Relaxed structures: P-3m1 La2O2S(0001) on P-3m1 HfS2(0001)

3 cells of La2O2S(0001) on 4 of HfS2(0001), with [01-10] along [11-20]; the film is strained by +3.7% and +3.7% in the plane and −3.1% along its normal. The learned potential PET-MAD placed the film on the substrate, for up to three pairs of terminations. DFT then relaxed up to 6 Å on each side of the interface, with the rest of the substrate held and the rest of the film rigid, and the same atoms of each slab alone.

The strained slab of P-3m1 La2O2S(0001) alone (18 La, 18 O and 9 S atoms), relaxed in r2SCAN+rVV10:
45
Lattice="7.2596 0 0 -3.6298 6.287 0 0 0 32" pbc="T T F"
O 6.572 0.951 6.866
O 2.943 3.223 6.864
O -0.535 5.229 6.865
La 4.23 0.987 7.393
La 0.599 3.176 7.393
La 4.149 5.224 7.393
S 1.784 1.038 9.278
S 5.415 3.133 9.278
S 1.785 5.229 9.304
La 6.629 1.044 11.17
La 2.999 3.128 11.17
La -0.641 5.23 11.17
O 4.206 1.037 11.783
O 0.576 3.133 11.783
O 4.206 5.228 11.783
O 6.623 1.04 13.517
O 2.994 3.135 13.517
O -0.636 5.231 13.517
La 4.206 1.039 14.124
La 0.576 3.135 14.124
La 4.206 5.231 14.124
S 1.785 1.037 16.009
S 5.415 3.133 16.009
S 1.785 5.229 16.009
La 6.626 1.037 17.894
La 2.996 3.133 17.894
La -0.634 5.228 17.894
O 4.206 1.037 18.501
O 0.576 3.133 18.501
O 4.206 5.228 18.501
O 6.623 1.04 20.235
O 2.994 3.135 20.235
O -0.636 5.231 20.235
La 4.198 1.034 20.842
La 0.568 3.13 20.842
La 4.198 5.226 20.842
S 1.78 1.036 22.752
S 5.41 3.131 22.752
S 1.78 5.227 22.752
La 6.62 1.031 24.663
La 2.99 3.126 24.663
La -0.64 5.222 24.663
O 4.202 1.032 25.186
O 0.572 3.127 25.186
O 4.202 5.223 25.186
